Relaxed structures from a DFT study of S at the coincidence interface of Mo(110) with O-terminated α-quartz SiO2(0001)

They can include metastable forms and reference structures, such as a clean host or a free molecule. Learned potentials proposed many of the starting structures, and made any amorphous part.

A periodic cell (Mo100O72SSi30), relaxed in r2SCAN with the first 35 atoms held:
203
Lattice="-5.4572 7.7176 0 -11.8239 -5.1451 0 0.0711 -0.8247 23.7967" pbc="T T T"
Mo -11.497 -1.322 0.016
Mo -6.066 6.372 0.036
Mo -10.755 -3.882 0.142
Mo -14.227 -1.244 0.085
Mo -3.311 -1.147 0.101
Mo -9.755 1.146 0.109
Mo -10.728 4.047 0.104
Mo -8.928 -1.288 0.152
Mo -15.163 1.236 0.177
Mo -4.249 1.394 0.173
Mo -5.194 3.97 0.153
Si -12.531 -2.792 21.05
Si -7.523 -2.19 21.165
Si -2.848 -1.933 21.163
Si -14.877 1.474 21.179
Si -10.098 1.715 21.177
Si -5.642 1.717 21.191
O -11.284 -2.181 21.86
O -13.486 1.748 22.001
O -7.02 1.66 22.048
O -8.462 -3.113 22.134
O -4.182 -2.129 22.053
O -1.855 1.932 22.136
O -6.837 -1.115 22.19
O -10.925 0.724 22.181
O -9.459 2.805 22.216
O -1.784 -1.354 22.317
O -4.506 1.902 22.337
O -16.039 1.476 22.351
Mo -13.236 3.101 23.634
Mo -7.103 0.399 23.694
Mo -1.542 0.508 23.728
Mo -12.432 0.595 23.664
Mo -7.851 2.904 23.659
Mo -5.852 -2.061 23.792
Mo -11.584 2.62 2.141
Mo -11.582 -5.105 2.21
Mo -9.724 -2.565 2.225
Mo -13.32 0.015 2.232
Mo -10.662 0.045 2.246
Mo -7.887 -0.004 2.247
Mo -5.202 0.037 2.208
Mo -14.247 2.588 2.198
Mo -8.794 2.593 2.155
Mo -6.117 2.618 2.204
Mo -3.337 2.595 2.227
Mo -9.712 5.158 2.212
Mo -7.017 5.183 2.207
Mo -12.467 -2.543 2.253
Mo -7.019 -2.511 2.25
Mo -2.427 0.028 2.282
Mo -4.251 5.177 2.261
Mo -6.078 -1.269 4.449
Mo -9.745 1.324 4.432
Mo -7.005 1.316 4.45
Mo -13.35 3.883 4.447
Mo -10.621 3.882 4.436
Mo -7.913 3.885 4.446
Mo -10.626 -3.834 4.471
Mo -14.268 -1.25 4.475
Mo -11.54 -1.273 4.485
Mo -3.362 -1.254 4.459
Mo -8.83 -1.242 4.463
Mo -15.181 1.319 4.458
Mo -12.451 1.317 4.456
Mo -4.264 1.314 4.468
Mo -1.538 1.32 4.463
Mo -5.182 3.88 4.461
Mo -6.08 6.452 4.471
Mo -11.542 -5.095 6.676
Mo -12.455 -2.54 6.693
Mo -9.719 -2.545 6.692
Mo -6.998 -2.545 6.658
Mo -13.361 0.026 6.681
Mo -10.644 0.032 6.699
Mo -7.916 0.032 6.663
Mo -5.166 0.038 6.67
Mo -2.436 0.027 6.699
Mo -14.274 2.609 6.684
Mo -11.544 2.603 6.687
Mo -8.831 2.602 6.68
Mo -6.084 2.608 6.661
Mo -3.352 2.603 6.692
Mo -9.721 5.166 6.682
Mo -6.995 5.18 6.683
Mo -4.256 5.175 6.687
Mo -6.118 -1.252 8.829
Mo -10.612 -3.79 8.927
Mo -14.272 -1.257 8.939
Mo -8.849 -1.216 8.902
Mo -3.362 -1.246 8.93
Mo -15.185 1.336 8.889
Mo -12.451 1.328 8.888
Mo -7.012 1.342 8.881
Mo -4.218 1.275 8.88
Mo -13.35 3.871 8.936
Mo -10.646 3.892 8.927
Mo -7.874 3.86 8.876
Mo -5.163 3.917 8.927
Mo -6.077 6.481 8.876
Mo -11.544 -1.251 9.002
Mo -9.746 1.317 8.951
Mo -1.509 1.34 8.998
S -9.233 4.717 10.75
Mo -11.501 -5.085 11.026
Mo -7.068 -2.479 11.043
Mo -7.784 0.009 10.969
Mo -5.206 0.006 10.967
Mo -13.415 0.1 11.02
Mo -5.95 2.464 10.987
Mo -6.891 5.37 11.018
Mo -11.597 2.478 11.13
Mo -4.305 5.217 11.126
Mo -9.483 -2.476 11.207
Mo -10.839 -0.033 11.233
Mo -2.28 0.133 11.195
Mo -14.263 2.579 11.156
Mo -3.515 2.557 11.191
Mo -8.991 2.354 11.299
O -7.221 3.275 12.429
O -10.215 -4.06 12.505
O -14.723 -0.941 12.482
O -4.135 -0.739 12.511
O -11.506 4.407 12.57
O -9.976 -1.244 12.828
O -12.372 -0.24 12.771
O -0.651 0.208 12.834
O -8.506 0.907 12.769
O -2.976 1.452 12.848
O -5.697 5.267 12.773
O -12.927 2.38 12.87
Si -6.449 4.108 13.614
Si -13.586 -0.797 13.693
Si -3.693 0.261 13.703
Si -11.179 -4.647 13.76
Si -9.117 -0.225 13.772
Si -12.121 3.479 13.758
O -15.751 1.847 14.3
O -13.146 -2.173 14.361
O -5.37 3.215 14.397
O -7.898 -0.952 14.539
O -4.941 0.689 14.631
O -10.863 2.88 14.591
O -2.642 -0.462 14.691
O -7.514 4.681 14.662
O -7.657 -3.522 14.809
O -10.1 0.396 14.887
O -14.142 0.031 14.95
O -11.505 -3.876 15.142
Si -5.424 1.986 15.443
Si -7.806 -2.14 15.631
Si -15.188 1.076 15.59
Si -8.055 5.9 15.557
Si -12.539 -2.772 15.717
Si -10.529 1.732 15.677
O -6.914 1.747 15.983
O -4.055 -2.271 16.053
O -4.618 5.537 16.357
O -9.145 -2.189 16.498
O -11.84 1.423 16.536
O -6.563 -1.906 16.61
O -11.71 -1.734 16.638
O -1.905 1.806 16.649
O -14.385 1.962 16.682
O -9.357 2.188 16.685
O -4.48 2.34 16.684
O -7.116 6.188 16.828
Si -5.099 -2.019 17.244
Si -7.881 1.904 17.262
Si -10.357 -1.899 17.509
Si -13.025 1.8 17.548
Si -5.657 6.057 17.489
Si -3.136 2.346 17.555
O -11.526 -5.392 18.049
O -4.749 -0.624 17.969
O -14.743 -1.295 18.089
O -7.789 0.542 18.137
O -7.459 3.152 18.188
O -12.733 3.202 18.305
O -10.467 4.489 18.315
O -10.116 -0.548 18.366
O -10.439 -3.115 18.547
O -13.117 0.632 18.652
O -5.761 5.061 18.744
O -3.322 1.393 18.835
Si -10.952 -4.465 19.227
Si -8.782 -0.166 19.207
Si -13.933 -0.592 19.298
Si -4.119 0.069 19.275
Si -11.501 3.668 19.252
Si -6.671 3.901 19.377
O -8.213 -1.511 19.874
O -10.876 2.352 19.923
O -12.985 -1.698 19.957
O -3.025 -0.868 19.982
O -15.183 2.576 20.04
O -5.647 2.941 20.151
O -12.143 -4.154 20.265
O -5.317 0.399 20.312
O -8.98 0.84 20.432
O -6.411 -3.128 20.501
O -14.886 0.02 20.457
O -7.727 4.45 20.47

A periodic cell (Mo100O72SSi30), relaxed in r2SCAN with the first 35 atoms held:
203
Lattice="-5.4572 7.7176 0 -11.8239 -5.1451 0 0.0711 -0.8247 23.7967" pbc="T T T"
Mo -11.497 -1.322 0.016
Mo -6.066 6.372 0.036
Mo -10.755 -3.882 0.142
Mo -14.227 -1.244 0.085
Mo -3.311 -1.147 0.101
Mo -9.755 1.146 0.109
Mo -10.728 4.047 0.104
Mo -8.928 -1.288 0.152
Mo -15.163 1.236 0.177
Mo -4.249 1.394 0.173
Mo -5.194 3.97 0.153
Si -12.531 -2.792 21.05
Si -7.523 -2.19 21.165
Si -2.848 -1.933 21.163
Si -14.877 1.474 21.179
Si -10.098 1.715 21.177
Si -5.642 1.717 21.191
O -11.284 -2.181 21.86
O -13.486 1.748 22.001
O -7.02 1.66 22.048
O -8.462 -3.113 22.134
O -4.182 -2.129 22.053
O -1.855 1.932 22.136
O -6.837 -1.115 22.19
O -10.925 0.724 22.181
O -9.459 2.805 22.216
O -1.784 -1.354 22.317
O -4.506 1.902 22.337
O -16.039 1.476 22.351
Mo -13.236 3.101 23.634
Mo -7.103 0.399 23.694
Mo -1.542 0.508 23.728
Mo -12.432 0.595 23.664
Mo -7.851 2.904 23.659
Mo -5.852 -2.061 23.792
Mo -11.584 2.622 2.143
Mo -11.584 -5.105 2.212
Mo -9.725 -2.566 2.227
Mo -13.322 0.016 2.231
Mo -10.664 0.047 2.245
Mo -7.887 -0.003 2.249
Mo -5.201 0.039 2.211
Mo -14.246 2.588 2.198
Mo -8.792 2.594 2.156
Mo -6.118 2.618 2.209
Mo -3.339 2.595 2.229
Mo -9.712 5.159 2.216
Mo -7.019 5.185 2.214
Mo -12.47 -2.541 2.254
Mo -7.018 -2.509 2.252
Mo -2.428 0.03 2.286
Mo -4.253 5.178 2.264
Mo -9.739 1.322 4.435
Mo -13.352 3.888 4.449
Mo -10.616 3.881 4.437
Mo -10.625 -3.831 4.462
Mo -11.542 -1.277 4.48
Mo -6.076 -1.27 4.451
Mo -3.363 -1.252 4.471
Mo -14.27 -1.246 4.479
Mo -8.829 -1.24 4.464
Mo -15.187 1.325 4.462
Mo -12.445 1.322 4.459
Mo -7.008 1.322 4.453
Mo -4.271 1.315 4.477
Mo -1.538 1.314 4.469
Mo -7.912 3.886 4.455
Mo -5.186 3.881 4.469
Mo -6.083 6.448 4.481
Mo -11.556 -5.109 6.703
Mo -12.451 -2.539 6.687
Mo -9.726 -2.549 6.69
Mo -6.991 -2.544 6.668
Mo -13.354 0.016 6.673
Mo -10.637 0.037 6.694
Mo -7.905 0.025 6.669
Mo -5.175 0.04 6.682
Mo -2.43 0.03 6.702
Mo -14.277 2.602 6.676
Mo -11.546 2.603 6.678
Mo -8.816 2.611 6.689
Mo -6.092 2.609 6.682
Mo -3.353 2.605 6.697
Mo -9.718 5.163 6.697
Mo -6.996 5.182 6.718
Mo -4.267 5.175 6.694
Mo -10.612 -3.796 8.909
Mo -14.268 -1.255 8.931
Mo -6.07 -1.282 8.916
Mo -8.848 -1.232 8.9
Mo -3.392 -1.209 8.917
Mo -15.175 1.331 8.862
Mo -12.453 1.326 8.866
Mo -9.72 1.312 8.914
Mo -7.009 1.348 8.899
Mo -4.219 1.291 8.884
Mo -13.37 3.888 8.93
Mo -5.129 3.897 8.929
Mo -6.073 6.444 8.939
Mo -11.554 -1.242 9.024
Mo -1.517 1.347 9.022
Mo -10.624 3.884 8.954
Mo -7.916 3.874 8.986
S -7.637 5.528 10.772
Mo -11.42 -5.072 10.981
Mo -7.857 -0.007 10.973
Mo -13.448 0.113 11.046
Mo -5.212 0.072 10.968
Mo -11.541 2.478 10.954
Mo -5.984 2.463 11.008
Mo -7.119 -2.402 11.083
Mo -14.223 2.601 11.14
Mo -4.249 5.292 11.094
Mo -9.584 -2.462 11.236
Mo -10.788 -0.023 11.211
Mo -2.239 0.201 11.192
Mo -3.455 2.544 11.178
Mo -8.919 2.559 11.24
Mo -9.875 4.922 11.334
O -10.201 -4.08 12.542
O -14.651 -1.003 12.475
O -4.155 -0.815 12.531
O -7.218 3.099 12.527
O -5.486 5.089 12.622
O -8.733 0.849 12.676
O -12.739 2.695 12.71
O -5.927 -2.826 12.818
O -12.401 -0.022 12.818
O -0.629 0.057 12.783
O -2.947 1.402 12.832
O -10.113 -1.314 12.878
Si -6.412 4.137 13.507
Si -11.184 -4.735 13.741
Si -13.536 -0.78 13.698
Si -3.737 0.257 13.692
Si -11.97 3.675 13.747
Si -9.228 -0.26 13.765
O -12.988 -2.158 14.275
O -15.729 1.771 14.274
O -7.5 4.869 14.441
O -7.971 -0.945 14.511
O -5.029 0.764 14.502
O -10.768 2.937 14.546
O -5.417 3.316 14.482
O -7.582 -3.503 14.834
O -2.731 -0.371 14.772
O -10.156 0.405 14.897
O -14.156 -0.057 14.994
O -11.554 -3.992 15.128
Si -5.463 2.019 15.418
Si -8.048 5.924 15.512
Si -7.782 -2.107 15.621
Si -15.188 1.029 15.593
Si -12.503 -2.797 15.667
Si -10.527 1.776 15.652
O -6.937 1.736 15.981
O -9.471 5.388 16.04
O -4.609 5.513 16.38
O -9.083 -2.203 16.54
O -6.511 -1.815 16.548
O -11.862 1.517 16.488
O -11.652 -1.782 16.589
O -1.913 1.857 16.579
O -14.403 1.957 16.663
O -9.366 2.185 16.691
O -4.49 2.275 16.665
O -7.097 6.161 16.782
Si -5.071 -2.025 17.216
Si -7.892 1.894 17.265
Si -10.331 -1.919 17.508
Si -13.042 1.813 17.53
Si -3.138 2.343 17.52
Si -5.659 6.048 17.487
O -4.693 -0.648 17.958
O -11.546 -5.397 18.051
O -14.763 -1.305 18.084
O -7.8 0.531 18.136
O -7.464 3.137 18.197
O -12.771 3.195 18.331
O -10.506 4.474 18.278
O -10.126 -0.562 18.366
O -10.437 -3.129 18.548
O -13.108 0.607 18.598
O -5.784 5.065 18.749
O -3.282 1.381 18.8
Si -10.96 -4.473 19.227
Si -8.793 -0.173 19.207
Si -11.519 3.665 19.247
Si -13.932 -0.598 19.277
Si -4.093 0.072 19.262
Si -6.682 3.896 19.381
O -12.986 -1.702 19.95
O -8.222 -1.515 19.878
O -10.879 2.357 19.924
O -3.009 -0.857 19.992
O -15.19 2.572 20.04
O -5.649 2.95 20.162
O -12.145 -4.157 20.27
O -5.3 0.415 20.289
O -14.871 0.028 20.442
O -8.985 0.837 20.429
O -6.406 -3.119 20.495
O -7.743 4.444 20.47

A periodic cell (Mo100O72SSi30), relaxed in r2SCAN with the first 35 atoms held:
203
Lattice="-5.4572 7.7176 0 -11.8239 -5.1451 0 0.0711 -0.8247 23.7967" pbc="T T T"
Mo -11.497 -1.322 0.016
Mo -6.066 6.372 0.036
Mo -10.755 -3.882 0.142
Mo -14.227 -1.244 0.085
Mo -3.311 -1.147 0.101
Mo -9.755 1.146 0.109
Mo -10.728 4.047 0.104
Mo -8.928 -1.288 0.152
Mo -15.163 1.236 0.177
Mo -4.249 1.394 0.173
Mo -5.194 3.97 0.153
Si -12.531 -2.792 21.05
Si -7.523 -2.19 21.165
Si -2.848 -1.933 21.163
Si -14.877 1.474 21.179
Si -10.098 1.715 21.177
Si -5.642 1.717 21.191
O -11.284 -2.181 21.86
O -13.486 1.748 22.001
O -7.02 1.66 22.048
O -8.462 -3.113 22.134
O -4.182 -2.129 22.053
O -1.855 1.932 22.136
O -6.837 -1.115 22.19
O -10.925 0.724 22.181
O -9.459 2.805 22.216
O -1.784 -1.354 22.317
O -4.506 1.902 22.337
O -16.039 1.476 22.351
Mo -13.236 3.101 23.634
Mo -7.103 0.399 23.694
Mo -1.542 0.508 23.728
Mo -12.432 0.595 23.664
Mo -7.851 2.904 23.659
Mo -5.852 -2.061 23.792
Mo -11.583 2.618 2.149
Mo -11.579 -5.105 2.21
Mo -9.721 -2.566 2.232
Mo -13.318 0.016 2.235
Mo -10.663 0.044 2.25
Mo -5.204 0.036 2.21
Mo -14.245 2.585 2.203
Mo -8.796 2.592 2.16
Mo -6.122 2.614 2.208
Mo -3.336 2.595 2.228
Mo -9.716 5.155 2.217
Mo -7.02 5.18 2.21
Mo -12.466 -2.543 2.256
Mo -7.019 -2.513 2.258
Mo -7.891 -0.006 2.255
Mo -2.428 0.028 2.285
Mo -4.253 5.175 2.263
Mo -10.623 3.875 4.448
Mo -10.626 -3.843 4.476
Mo -14.271 -1.257 4.472
Mo -11.545 -1.276 4.488
Mo -6.077 -1.279 4.458
Mo -3.368 -1.254 4.461
Mo -8.833 -1.246 4.474
Mo -15.175 1.314 4.466
Mo -12.447 1.316 4.471
Mo -9.743 1.319 4.452
Mo -7.009 1.312 4.455
Mo -4.275 1.31 4.475
Mo -1.541 1.316 4.466
Mo -13.349 3.879 4.463
Mo -7.92 3.881 4.452
Mo -5.183 3.872 4.462
Mo -6.085 6.441 4.476
Mo -11.552 -5.101 6.679
Mo -9.724 -2.555 6.707
Mo -6.998 -2.553 6.681
Mo -12.448 -2.541 6.692
Mo -13.349 0.024 6.706
Mo -10.646 0.028 6.712
Mo -7.91 0.015 6.678
Mo -5.181 0.028 6.683
Mo -2.441 0.02 6.693
Mo -14.269 2.594 6.693
Mo -11.548 2.591 6.729
Mo -8.826 2.606 6.7
Mo -6.097 2.601 6.68
Mo -3.352 2.598 6.691
Mo -9.731 5.157 6.7
Mo -6.998 5.172 6.679
Mo -4.259 5.167 6.687
Mo -10.632 -3.827 8.927
Mo -14.289 -1.283 8.925
Mo -6.081 -1.299 8.911
Mo -3.368 -1.261 8.917
Mo -8.861 -1.243 8.903
Mo -15.189 1.312 8.867
Mo -9.688 1.261 8.937
Mo -7.017 1.328 8.915
Mo -4.228 1.28 8.89
Mo -5.167 3.892 8.92
Mo -6.086 6.452 8.863
Mo -11.568 -1.282 9.041
Mo -12.465 1.335 8.955
Mo -1.529 1.31 9.018
Mo -13.408 3.883 8.958
Mo -10.631 3.892 8.996
Mo -7.919 3.886 8.958
S -10.909 2.239 10.803
Mo -11.458 -5.153 11.035
Mo -7.877 -0.044 10.994
Mo -5.226 0.046 10.969
Mo -13.495 0.052 10.995
Mo -5.958 2.439 11.038
Mo -7.002 5.313 10.952
Mo -7.112 -2.419 11.068
Mo -14.268 2.511 11.147
Mo -4.301 5.197 11.119
Mo -9.648 -2.494 11.217
Mo -10.823 -0.15 11.234
Mo -2.284 0.081 11.177
Mo -3.507 2.518 11.22
Mo -9.627 5.164 11.243
Mo -8.675 2.847 11.329
O -10.28 -4.066 12.517
O -14.72 -0.972 12.52
O -4.336 -0.846 12.634
O -8.894 0.781 12.603
O -11.354 4.663 12.611
O -13.087 2.705 12.741
O -7.146 2.844 12.746
O -5.785 5.064 12.682
O -12.44 0.035 12.78
O -0.675 0.094 12.805
O -2.998 1.335 12.849
O -10.191 -1.389 12.89
Si -12.037 3.556 13.614
Si -13.561 -0.717 13.693
Si -9.281 -0.321 13.749
Si -3.729 0.185 13.742
Si -6.43 3.975 13.684
Si -11.231 -4.699 13.755
O -12.984 -2.089 14.265
O -15.784 1.8 14.288
O -10.828 2.739 14.346
O -7.972 -0.984 14.428
O -5.261 3.255 14.527
O -2.64 -0.565 14.656
O -4.894 0.694 14.727
O -7.499 4.599 14.706
O -7.423 -3.49 14.834
O -10.163 0.302 14.941
O -14.172 -0.003 14.998
O -11.604 -3.961 15.139
Si -5.412 1.99 15.52
Si -7.763 -2.112 15.582
Si -15.22 1.064 15.604
Si -10.556 1.73 15.583
Si -8.068 5.829 15.567
Si -12.553 -2.759 15.661
O -4.092 -2.303 16.037
O -6.939 1.759 15.956
O -9.122 -2.238 16.429
O -4.649 5.538 16.377
O -11.88 1.535 16.458
O -2.016 1.894 16.505
O -11.698 -1.8 16.635
O -6.576 -1.728 16.595
O -9.384 2.215 16.588
O -14.426 1.972 16.686
O -4.582 2.312 16.849
O -7.157 6.162 16.847
Si -5.122 -1.968 17.229
Si -7.926 1.934 17.22
Si -10.318 -1.946 17.467
Si -13.043 1.827 17.521
Si -5.692 6.054 17.504
Si -3.15 2.366 17.565
O -4.684 -0.598 17.954
O -11.573 -5.388 18.054
O -14.737 -1.28 18.093
O -7.829 0.59 18.122
O -7.512 3.183 18.159
O -10.092 -0.592 18.326
O -12.762 3.204 18.326
O -10.536 4.533 18.294
O -10.387 -3.152 18.518
O -13.085 0.627 18.601
O -3.216 1.387 18.84
O -5.783 5.06 18.761
Si -10.95 -4.471 19.216
Si -8.784 -0.17 19.189
Si -13.904 -0.579 19.285
Si -4.068 0.088 19.27
Si -11.518 3.674 19.252
Si -6.705 3.892 19.364
O -8.176 -1.504 19.855
O -10.848 2.368 19.907
O -12.966 -1.689 19.953
O -2.998 -0.868 19.984
O -15.189 2.563 20.033
O -5.681 2.924 20.131
O -12.131 -4.144 20.261
O -5.275 0.413 20.301
O -14.855 0.028 20.447
O -9.002 0.808 20.435
O -6.415 -3.149 20.526
O -7.749 4.438 20.473

A periodic cell (Mo100O72SSi30), relaxed in r2SCAN with the first 35 atoms held:
203
Lattice="-5.4572 7.7176 0 -11.8239 -5.1451 0 0.0711 -0.8247 23.7967" pbc="T T T"
Mo -11.497 -1.322 0.016
Mo -6.066 6.372 0.036
Mo -10.755 -3.882 0.142
Mo -14.227 -1.244 0.085
Mo -3.311 -1.147 0.101
Mo -9.755 1.146 0.109
Mo -10.728 4.047 0.104
Mo -8.928 -1.288 0.152
Mo -15.163 1.236 0.177
Mo -4.249 1.394 0.173
Mo -5.194 3.97 0.153
Si -12.531 -2.792 21.05
Si -7.523 -2.19 21.165
Si -2.848 -1.933 21.163
Si -14.877 1.474 21.179
Si -10.098 1.715 21.177
Si -5.642 1.717 21.191
O -11.284 -2.181 21.86
O -13.486 1.748 22.001
O -7.02 1.66 22.048
O -8.462 -3.113 22.134
O -4.182 -2.129 22.053
O -1.855 1.932 22.136
O -6.837 -1.115 22.19
O -10.925 0.724 22.181
O -9.459 2.805 22.216
O -1.784 -1.354 22.317
O -4.506 1.902 22.337
O -16.039 1.476 22.351
Mo -13.236 3.101 23.634
Mo -7.103 0.399 23.694
Mo -1.542 0.508 23.728
Mo -12.432 0.595 23.664
Mo -7.851 2.904 23.659
Mo -5.852 -2.061 23.792
Mo -11.588 2.619 2.142
Mo -11.583 -5.106 2.212
Mo -9.726 -2.567 2.228
Mo -13.323 0.014 2.233
Mo -10.665 0.045 2.245
Mo -7.892 -0.007 2.249
Mo -5.206 0.036 2.208
Mo -14.249 2.584 2.199
Mo -8.797 2.592 2.157
Mo -6.121 2.616 2.206
Mo -3.339 2.592 2.226
Mo -9.716 5.158 2.215
Mo -7.02 5.182 2.208
Mo -12.47 -2.544 2.254
Mo -7.022 -2.514 2.252
Mo -2.429 0.026 2.286
Mo -4.254 5.172 2.263
Mo -9.749 1.318 4.44
Mo -10.626 3.875 4.438
Mo -10.632 -3.84 4.469
Mo -14.274 -1.258 4.481
Mo -11.548 -1.286 4.48
Mo -6.084 -1.275 4.454
Mo -3.367 -1.258 4.459
Mo -8.842 -1.247 4.463
Mo -15.185 1.316 4.46
Mo -12.453 1.309 4.459
Mo -7.01 1.309 4.452
Mo -4.278 1.308 4.473
Mo -1.546 1.309 4.473
Mo -13.355 3.879 4.453
Mo -7.919 3.877 4.45
Mo -5.188 3.875 4.46
Mo -6.083 6.443 4.473
Mo -11.549 -5.116 6.684
Mo -9.73 -2.558 6.7
Mo -7.009 -2.556 6.661
Mo -12.452 -2.547 6.697
Mo -13.367 0.005 6.678
Mo -10.65 0.026 6.704
Mo -7.924 0.012 6.665
Mo -5.174 0.019 6.683
Mo -2.442 0.021 6.701
Mo -14.284 2.588 6.684
Mo -11.554 2.59 6.694
Mo -8.83 2.599 6.681
Mo -6.096 2.597 6.669
Mo -3.365 2.588 6.695
Mo -9.724 5.164 6.692
Mo -7.006 5.166 6.686
Mo -4.266 5.153 6.692
Mo -6.979 1.301 8.832
Mo -10.634 -3.83 8.925
Mo -14.297 -1.299 8.943
Mo -6.087 -1.293 8.9
Mo -8.868 -1.227 8.896
Mo -15.181 1.297 8.89
Mo -12.465 1.289 8.888
Mo -9.728 1.285 8.944
Mo -4.242 1.261 8.908
Mo -13.381 3.858 8.949
Mo -10.676 3.905 8.891
Mo -7.909 3.877 8.928
Mo -5.196 3.905 8.924
Mo -6.092 6.444 8.876
Mo -11.58 -1.283 9.017
Mo -3.343 -1.269 8.957
Mo -1.546 1.31 9.001
S -9.318 3.001 10.757
Mo -11.507 -5.158 11.006
Mo -7.157 -2.425 11.041
Mo -13.414 0.032 11.04
Mo -7.888 0.027 11.005
Mo -5.325 0.032 10.983
Mo -11.662 2.402 11.043
Mo -6.044 2.52 10.999
Mo -14.236 2.565 11.145
Mo -4.282 5.201 11.137
Mo -6.94 5.282 11.126
Mo -9.602 -2.511 11.218
Mo -10.809 -0.106 11.249
Mo -2.236 0.065 11.191
Mo -3.629 2.524 11.196
Mo -9.578 5.357 11.257
O -10.188 -4.13 12.48
O -14.71 -0.994 12.482
O -7.129 3.415 12.47
O -11.369 4.487 12.519
O -8.938 0.688 12.601
O -4.557 -0.925 12.716
O -12.414 -0.133 12.842
O -0.655 0.26 12.801
O -3.121 1.235 12.783
O -12.851 2.474 12.813
O -10.167 -1.487 12.924
O -5.593 5.323 12.851
Si -11.174 -4.664 13.742
Si -13.602 -0.799 13.716
Si -3.799 0.103 13.732
Si -11.982 3.52 13.702
Si -6.308 4.131 13.682
Si -9.294 -0.384 13.763
O -13.148 -2.198 14.327
O -15.721 1.853 14.3
O -5.246 3.138 14.374
O -7.966 -0.981 14.476
O -10.754 2.82 14.491
O -2.641 -0.635 14.571
O -7.493 -3.504 14.787
O -4.882 0.62 14.798
O -7.331 4.604 14.829
O -10.178 0.289 14.935
O -14.203 -0.03 14.992
O -11.529 -3.916 15.13
Si -5.388 1.974 15.488
Si -7.767 -2.134 15.596
Si -15.215 1.065 15.603
Si -10.522 1.696 15.637
Si -8.018 5.839 15.588
Si -12.545 -2.791 15.693
O -6.901 1.771 15.974
O -4.03 -2.329 16.058
O -4.676 5.557 16.345
O -9.106 -2.263 16.465
O -11.866 1.506 16.482
O -11.686 -1.775 16.611
O -6.536 -1.817 16.57
O -1.932 1.814 16.618
O -14.411 1.942 16.702
O -9.354 2.14 16.656
O -4.51 2.377 16.762
O -7.152 6.28 16.869
Si -5.086 -2.005 17.231
Si -7.876 1.904 17.248
Si -10.32 -1.928 17.47
Si -13.029 1.815 17.538
Si -5.684 6.083 17.503
Si -3.127 2.362 17.569
O -4.699 -0.619 17.956
O -11.512 -5.385 18.062
O -14.711 -1.277 18.081
O -7.76 0.555 18.141
O -7.489 3.163 18.179
O -10.072 -0.563 18.305
O -12.753 3.209 18.316
O -10.501 4.502 18.301
O -10.414 -3.113 18.543
O -13.07 0.633 18.634
O -5.785 5.065 18.739
O -3.286 1.404 18.85
Si -10.936 -4.454 19.233
Si -8.768 -0.167 19.189
Si -13.903 -0.577 19.29
Si -4.095 0.079 19.273
Si -11.512 3.671 19.253
Si -6.688 3.898 19.37
O -8.203 -1.51 19.869
O -10.873 2.361 19.921
O -12.972 -1.69 19.96
O -3.011 -0.862 19.988
O -15.173 2.588 20.051
O -5.662 2.937 20.144
O -12.136 -4.148 20.263
O -5.302 0.405 20.303
O -14.871 0.033 20.437
O -8.995 0.829 20.418
O -6.409 -3.129 20.509
O -7.739 4.446 20.47
